Relaxed structures: P3121 GeO2(01-11) on I4/mmm Ca4Bi2O(001)

2 cells of GeO2(01-11) on 3 of Ca4Bi2O(001), with [2-1-10] along [010]; the film is strained by +0.0% and −4.2% in the plane and +2.1% along its normal. The learned potential PET-MAD placed the film on the substrate, for up to three pairs of terminations. DFT then relaxed up to 6 Å on each side of the interface, with the rest of the substrate held and the rest of the film rigid, and the same atoms of each slab alone.

The interface (18 Bi, 36 Ca, 36 Ge and 81 O atoms), relaxed in r2SCAN+rVV10:
171
Lattice="4.7218 0 0 0 14.1655 0 0 0 60.48" pbc="T T F"
Ca 4.719 0 7.558
Ca 4.719 4.722 7.558
Ca 4.719 9.444 7.558
Bi 2.355 2.361 7.701
Bi 2.355 7.083 7.701
Bi 2.355 11.805 7.701
O 4.721 4.72 10.019
O 4.721 9.442 10.019
O 4.721 14.164 10.019
Ca 2.358 -0.001 10.083
Ca 0 2.36 10.084
Ca 2.358 4.721 10.083
Ca 0 7.082 10.084
Ca 2.358 9.443 10.083
Ca 0 11.803 10.084
Bi 2.361 2.361 12.402
Bi 2.361 7.083 12.402
Bi 2.361 11.805 12.402
Ca 0 0 12.773
Ca 0 4.722 12.773
Ca 0 9.444 12.773
Ca 2.361 2.361 15.631
Ca 2.361 7.083 15.631
Ca 2.361 11.805 15.631
Bi 0 0 16.003
Bi 0 4.722 16.003
Bi 0 9.444 16.003
Ca 2.361 0 18.319
Ca 0 2.361 18.319
O 2.361 2.361 18.319
Ca 2.361 4.722 18.319
Ca 0 7.083 18.319
O 2.361 7.083 18.319
Ca 2.361 9.444 18.319
Ca 0 11.805 18.319
O 2.361 11.805 18.319
Bi 0 0 20.635
Bi 0 4.722 20.635
Bi 0 9.444 20.635
Ca 2.361 2.361 21.007
Ca 2.361 7.083 21.007
Ca 2.361 11.805 21.007
Ca 0 0 23.864
Ca 0 4.722 23.864
Ca 0 9.444 23.864
Bi 2.361 2.361 24.236
Bi 2.361 7.083 24.236
Bi 2.361 11.805 24.236
O 4.707 0.079 26.191
O 0.005 4.705 26.169
O 0.005 9.421 26.216
Ca 2.349 14.15 26.399
Ca 2.373 4.703 26.546
Ca 0.018 11.785 26.543
Ca 0.042 2.404 26.551
Ca 4.702 7.053 26.569
Ca 2.375 9.423 26.575
Bi 2.449 12.068 28.702
Bi 2.266 6.796 28.948
Bi 2.454 2.179 28.982
Ca 0.126 13.953 29.851
Ca 1.568 9.641 30.349
O 1.755 3.165 30.928
O 4.144 9.558 30.898
Ca 0.086 4.926 31.277
O 1.198 0.342 31.828
Ge 1.296 2.032 32.219
O 3.774 7.105 32.253
O 4.362 2.647 32.394
Ge 3.733 8.856 32.409
O 2.008 9.371 32.562
Ge 0.069 13.06 32.773
Ge 2.355 6.075 32.896
O 3.721 4.913 33.503
O 1.395 12.008 33.544
O 1.998 2.482 33.77
Ge 3.578 3.216 33.88
O 4.377 9.615 33.86
Ge 1.266 10.31 33.888
O 4.368 0.003 34.174
O 2.032 7.147 34.306
O 4.228 2.763 35.425
O 1.892 9.87 35.446
O 1.572 4.789 35.727
Ge 3.763 13.657 35.713
Ge 1.376 6.548 35.772
O 3.963 11.904 35.755
O 2.082 14.09 35.932
O 4.415 6.945 35.961
Ge 0.566 3.615 36.53
Ge 2.952 10.723 36.532
O 4.425 0.222 37.183
O 2.064 7.304 37.183
Ge 1.372 0.711 37.32
O 1.619 2.442 37.292
Ge 3.733 7.793 37.32
O 3.98 9.524 37.292
O 4.305 4.498 37.683
O 1.944 11.581 37.683
O 1.942 0.184 38.878
O 4.303 7.267 38.878
Ge 3.733 3.968 39.24
Ge 1.373 11.051 39.24
O 3.979 2.236 39.268
O 1.618 9.319 39.268
O 2.064 4.456 39.379
O 4.425 11.539 39.379
Ge 2.942 1.053 40.02
Ge 0.581 8.136 40.02
O 4.425 4.732 40.661
O 2.064 11.815 40.661
Ge 1.372 5.221 40.798
O 1.619 6.952 40.77
Ge 3.733 12.304 40.798
O 3.98 14.035 40.77
O 1.944 1.926 41.161
O 4.305 9.008 41.161
O 1.942 4.694 42.356
O 4.303 11.777 42.356
Ge 1.373 1.396 42.718
O 3.979 6.747 42.746
Ge 3.733 8.479 42.718
O 1.618 13.83 42.746
O 4.425 1.883 42.857
O 2.064 8.966 42.857
Ge 2.942 5.564 43.498
Ge 0.581 12.646 43.498
O 2.064 2.16 44.139
O 4.425 9.242 44.139
O 3.98 4.38 44.248
O 1.619 11.463 44.248
Ge 3.733 2.649 44.276
Ge 1.372 9.732 44.276
O 1.944 6.436 44.639
O 4.305 13.519 44.639
O 4.303 2.122 45.834
O 1.942 9.205 45.834
O 1.618 4.175 46.224
Ge 1.373 5.906 46.196
O 3.979 11.257 46.224
Ge 3.733 12.989 46.196
O 4.425 6.394 46.335
O 2.064 13.477 46.335
Ge 0.562 3.008 46.97
Ge 2.923 10.091 46.97
O 1.71 1.832 47.56
O 4.071 8.915 47.56
Ge 1.428 0.152 47.718
O 2.094 6.633 47.736
Ge 3.789 7.235 47.718
O 4.455 13.715 47.736
O 4.315 3.791 48.166
O 1.954 10.873 48.166
O 4.414 6.67 49.234
O 2.053 13.753 49.234
O 4.379 1.42 49.665
Ge 1.345 6.924 49.695
O 2.018 8.503 49.665
Ge 3.705 14.007 49.695
Ge 3.868 3.131 49.751
Ge 1.507 10.213 49.751
O 2.158 3.252 49.967
O 4.519 10.334 49.967
O 1.985 5.9 50.852
O 4.346 12.983 50.852
O 4.567 4.061 51.013
O 2.206 11.144 51.013
Ge 1.569 4.186 51.407
Ge 3.93 11.269 51.407
O 2.112 3.848 52.931
O 4.473 10.931 52.931

The strained slab of P3121 GeO2(01-11) alone (36 Ge and 72 O atoms), relaxed in r2SCAN+rVV10:
108
Lattice="4.7218 0 0 0 14.1655 0 0 0 35.84" pbc="T T F"
O 2.167 3.098 6.929
O 4.529 10.178 6.926
Ge 1.512 2.46 8.276
Ge 3.874 9.542 8.275
O 1.917 0.655 8.669
O 4.519 2.441 8.749
O 4.279 7.738 8.67
O 2.159 9.524 8.748
Ge 3.594 6.686 9.768
Ge 1.234 13.769 9.768
O 2.082 3.158 9.893
O 4.444 10.242 9.891
Ge 3.785 3.388 9.968
O 4.271 5.126 9.976
Ge 1.425 10.471 9.968
O 1.911 12.209 9.975
O 2.015 7.013 10.408
O 4.376 14.096 10.407
O 4.291 2.815 11.573
O 1.931 9.898 11.572
Ge 1.424 6.492 11.958
O 4.46 7.047 11.997
Ge 3.785 13.575 11.957
O 2.099 14.13 11.997
O 1.726 4.809 12.12
O 4.087 11.892 12.12
Ge 0.599 3.614 12.695
Ge 2.96 10.697 12.695
O 4.453 0.224 13.347
O 2.092 7.306 13.347
Ge 1.4 0.713 13.484
O 1.647 2.444 13.456
Ge 3.761 7.796 13.484
O 4.008 9.527 13.456
O 4.333 4.5 13.848
O 1.972 11.583 13.848
O 1.969 0.186 15.043
O 4.33 7.269 15.043
O 4.006 2.239 15.433
Ge 3.761 3.97 15.405
O 1.646 9.321 15.433
Ge 1.4 11.053 15.405
O 2.092 4.458 15.543
O 4.453 11.541 15.543
Ge 2.97 1.055 16.184
Ge 0.609 8.138 16.184
O 4.453 4.734 16.825
O 2.092 11.817 16.825
O 1.647 6.954 16.934
O 4.008 14.037 16.934
Ge 1.4 5.223 16.962
Ge 3.761 12.306 16.962
O 1.972 1.928 17.326
O 4.333 9.011 17.326
O 1.969 4.697 18.521
O 4.33 11.78 18.521
Ge 1.4 1.398 18.883
O 4.006 6.749 18.911
Ge 3.761 8.481 18.883
O 1.646 13.832 18.911
O 4.453 1.886 19.021
O 2.092 8.969 19.021
Ge 2.97 5.566 19.662
Ge 0.609 12.649 19.662
O 2.092 2.162 20.303
O 4.453 9.245 20.303
Ge 3.761 2.651 20.44
O 4.008 4.382 20.412
Ge 1.4 9.734 20.44
O 1.647 11.465 20.412
O 1.972 6.438 20.804
O 4.333 13.521 20.804
O 4.33 2.124 21.998
O 1.969 9.207 21.998
O 1.646 4.177 22.389
Ge 1.4 5.909 22.361
O 4.006 11.26 22.389
Ge 3.761 12.991 22.361
O 4.453 6.396 22.499
O 2.092 13.479 22.499
Ge 0.59 3.01 23.134
Ge 2.951 10.093 23.134
O 1.738 1.835 23.724
O 4.099 8.917 23.724
Ge 1.456 0.155 23.882
O 2.122 6.635 23.9
Ge 3.817 7.237 23.882
O 4.482 13.718 23.9
O 4.343 3.793 24.331
O 1.982 10.876 24.331
O 4.441 6.673 25.399
O 2.081 13.755 25.399
O 4.407 1.423 25.83
O 2.046 8.505 25.83
Ge 3.895 3.133 25.916
Ge 1.372 6.926 25.859
Ge 1.534 10.216 25.916
Ge 3.733 14.009 25.859
O 2.186 3.254 26.132
O 4.547 10.337 26.132
O 2.013 5.902 27.016
O 4.374 12.985 27.016
O 4.595 4.063 27.178
O 2.234 11.146 27.178
Ge 1.597 4.188 27.571
Ge 3.958 11.271 27.571
O 2.14 3.851 29.095
O 4.501 10.933 29.095
